Relaxed structures: R-3m KLaS2(0001) on Pnnm Bi2O2S(110)

6 cells of KLaS2(0001) on 2 of Bi2O2S(110), with [1-100] along [001]; the film is strained by +3.7% and −2.2% in the plane and −0.3% along its normal. The learned potential PET-MAD placed the film on the substrate, for up to three pairs of terminations. DFT then relaxed up to 6 Å on each side of the interface, with the rest of the substrate held and the rest of the film rigid, and the same atoms of each slab alone.

The interface (48 Bi, 18 K, 18 La, 48 O and 60 S atoms), relaxed in r2SCAN+rVV10:
192
Lattice="7.6712 0 0 0 12.5341 0 0 0 57.6" pbc="T T F"
Bi 3.686 1.405 7.023
Bi 7.522 1.405 7.023
O 1.915 2.753 7.101
O 5.75 2.753 7.101
Bi 1.888 7.724 7.312
Bi 5.724 7.724 7.312
O 3.83 8.953 7.504
O 7.666 8.953 7.504
S 1.978 12.228 8.24
S 5.813 12.228 8.24
S 0.011 5.869 8.361
S 3.847 5.869 8.361
O 3.829 2.366 8.948
O 7.665 2.366 8.948
Bi 1.893 3.642 9.061
Bi 5.729 3.642 9.061
O 1.914 8.573 9.296
O 5.75 8.573 9.296
Bi 3.821 9.74 9.574
Bi 7.657 9.74 9.574
Bi 3.815 0.638 10.509
Bi 7.65 0.638 10.509
O 1.919 1.939 10.838
O 5.755 1.939 10.838
Bi 1.913 6.81 10.964
Bi 5.748 6.81 10.964
O 3.833 8.129 11.182
O 7.669 8.129 11.182
S 0 4.781 11.936
S 3.836 4.781 11.936
S 1.918 11.048 11.936
S 5.753 11.048 11.936
O 0 1.408 12.64
O 3.836 1.408 12.64
Bi 1.918 2.656 12.95
Bi 5.753 2.656 12.95
O 1.918 7.537 13.065
O 5.753 7.537 13.065
Bi 0 8.729 13.548
Bi 3.836 8.729 13.548
Bi 0 12.172 14.005
Bi 3.836 12.172 14.005
O 1.918 0.83 14.487
O 5.753 0.83 14.487
Bi 1.918 5.71 14.603
Bi 5.753 5.71 14.603
O 0 6.959 14.912
O 3.836 6.959 14.912
S 0 3.586 15.617
S 3.836 3.586 15.617
S 1.918 9.853 15.617
S 5.753 9.853 15.617
O 0 0.213 16.322
O 3.836 0.213 16.322
Bi 1.918 1.461 16.631
Bi 5.753 1.461 16.631
O 1.918 6.342 16.747
O 5.753 6.342 16.747
Bi 0 7.534 17.23
Bi 3.836 7.534 17.23
Bi 0 10.976 17.686
Bi 3.836 10.976 17.686
O 1.918 12.168 18.169
O 5.753 12.168 18.169
Bi 1.918 4.515 18.284
Bi 5.753 4.515 18.284
O 0 5.763 18.594
O 3.836 5.763 18.594
S 0 2.39 19.298
S 3.836 2.39 19.298
S 1.918 8.658 19.298
S 5.753 8.658 19.298
O 0 11.552 20.003
O 3.836 11.552 20.003
Bi 1.918 0.266 20.313
Bi 5.753 0.266 20.313
O 1.918 5.146 20.428
O 5.753 5.146 20.428
Bi 0 6.338 20.911
Bi 3.836 6.338 20.911
Bi 0 9.781 21.367
Bi 3.836 9.781 21.367
O 1.918 10.973 21.85
O 5.753 10.973 21.85
Bi 1.918 3.32 21.966
Bi 5.753 3.32 21.966
O 0 4.568 22.275
O 3.836 4.568 22.275
S 3.83 1.182 22.91
S 7.666 1.181 22.889
S 1.88 7.348 23.02
S 5.723 7.363 23.014
O 3.825 10.39 23.727
O 7.662 10.374 23.699
Bi 1.92 11.704 23.926
Bi 5.739 11.695 23.933
O 1.921 3.997 24.1
O 5.761 3.989 24.101
Bi 3.892 5.303 24.449
Bi 0.074 5.282 24.471
Bi 7.667 8.708 25.211
Bi 3.819 8.765 25.341
O 1.892 9.896 25.561
O 5.739 9.894 25.559
Bi 1.993 2.356 25.836
Bi 5.782 2.362 25.823
O 0.021 3.564 26.045
O 3.881 3.557 25.975
S 7.647 12.526 26.526
S 3.823 0.045 26.655
S 1.803 6.189 26.698
S 5.719 6.273 26.765
O 7.642 9.417 27.334
O 3.836 9.467 27.428
Bi 1.697 10.778 27.522
Bi 5.815 10.662 27.56
O 1.948 3.063 27.846
O 5.751 3.086 27.855
Bi 4.223 4.584 28.03
Bi 0.29 4.409 28.098
K 3.207 7.54 29.142
K 3.598 1.747 29.39
K 3.728 10.8 29.901
S 4.988 4.451 30.949
S 1.222 6.528 31.219
S 1.232 2.31 31.303
S 5.006 8.656 31.361
S 1.215 10.701 31.364
S 5.047 0.24 31.477
La 6.37 6.513 32.625
La 6.4 2.383 32.699
La 2.505 4.445 32.693
La 2.485 8.58 32.911
La 6.394 10.691 32.868
La 2.48 0.291 32.958
S 7.658 4.469 34.238
S 3.868 2.421 34.295
S 3.877 6.473 34.27
S 7.628 8.547 34.338
S 7.623 0.309 34.371
S 3.809 10.687 34.399
K 5.13 0.265 36.411
K 1.294 2.354 36.411
K 5.13 4.443 36.411
K 1.294 6.532 36.411
K 5.13 8.621 36.411
K 1.294 10.71 36.411
S 2.552 0.266 38.503
S 6.387 2.354 38.503
S 2.552 4.444 38.503
S 6.387 6.532 38.503
S 2.552 8.621 38.503
S 6.387 10.711 38.503
La 0.017 0.265 40.029
La 3.853 2.354 40.029
La 0.017 4.443 40.029
La 3.853 6.532 40.029
La 0.017 8.621 40.029
La 3.853 10.71 40.029
S 5.151 0.265 41.557
S 1.316 2.354 41.557
S 5.151 4.443 41.557
S 1.316 6.532 41.557
S 5.151 8.621 41.557
S 1.316 10.71 41.557
K 2.573 0.265 43.648
K 6.409 2.354 43.648
K 2.573 4.443 43.648
K 6.409 6.532 43.648
K 2.573 8.621 43.648
K 6.409 10.71 43.648
S 0.073 0.266 45.697
S 3.831 2.355 45.688
S 0.073 4.444 45.697
S 3.831 6.533 45.688
S 0.073 8.622 45.697
S 3.831 10.711 45.688
La 5.205 0.264 47.152
La 5.205 4.442 47.152
La 5.205 8.62 47.152
La 1.315 2.351 47.289
La 1.315 6.529 47.289
La 1.315 10.707 47.289
S 6.447 2.355 48.703
S 6.447 6.533 48.703
S 6.447 10.711 48.703
S 2.704 0.264 48.786
S 2.704 4.442 48.786
S 2.704 8.62 48.786
K 4.022 2.35 50.504
K 4.022 6.528 50.504
K 4.022 10.706 50.504

The strained slab of R-3m KLaS2(0001) alone (18 K, 18 La and 36 S atoms), relaxed in r2SCAN+rVV10:
72
Lattice="7.6712 0 0 0 12.5341 0 0 0 34.56" pbc="T T F"
K 3.655 2.387 6.788
K 3.654 6.565 6.788
K 3.654 10.743 6.788
S 4.979 0.298 8.493
S 4.979 4.476 8.493
S 4.979 8.654 8.493
S 1.251 2.388 8.59
S 1.25 6.566 8.59
S 1.25 10.743 8.591
La 6.381 2.387 9.986
La 6.381 6.565 9.987
La 6.381 10.743 9.986
La 2.489 0.298 10.137
La 2.489 4.476 10.137
La 2.489 8.654 10.138
S 7.614 0.298 11.572
S 3.869 2.387 11.594
S 7.614 4.476 11.572
S 3.869 6.565 11.594
S 7.614 8.654 11.572
S 3.869 10.743 11.595
K 5.125 0.297 13.658
K 1.289 2.386 13.658
K 5.125 4.476 13.658
K 1.289 6.565 13.658
K 5.125 8.654 13.658
K 1.289 10.743 13.658
S 2.546 0.298 15.749
S 6.382 2.387 15.749
S 2.546 4.476 15.749
S 6.382 6.565 15.749
S 2.546 8.654 15.749
S 6.382 10.743 15.749
La 0.012 0.297 17.275
La 3.848 2.386 17.275
La 0.012 4.475 17.275
La 3.848 6.564 17.275
La 0.012 8.653 17.275
La 3.848 10.742 17.275
S 5.146 0.297 18.803
S 1.31 2.386 18.803
S 5.146 4.476 18.803
S 1.31 6.564 18.803
S 5.146 8.653 18.803
S 1.31 10.742 18.803
K 2.568 0.297 20.895
K 6.403 2.386 20.895
K 2.568 4.476 20.895
K 6.403 6.565 20.895
K 2.568 8.654 20.895
K 6.403 10.743 20.895
S 0.067 0.298 22.943
S 3.826 2.388 22.934
S 0.067 4.476 22.943
S 3.826 6.566 22.934
S 0.067 8.654 22.943
S 3.826 10.744 22.934
La 5.199 0.296 24.398
La 5.199 4.475 24.398
La 5.199 8.653 24.398
La 1.309 2.384 24.535
La 1.309 6.562 24.535
La 1.309 10.74 24.535
S 6.441 2.388 25.949
S 6.441 6.566 25.949
S 6.441 10.744 25.949
S 2.698 0.297 26.032
S 2.698 4.475 26.032
S 2.698 8.653 26.032
K 4.016 2.383 27.75
K 4.016 6.561 27.75
K 4.016 10.739 27.75
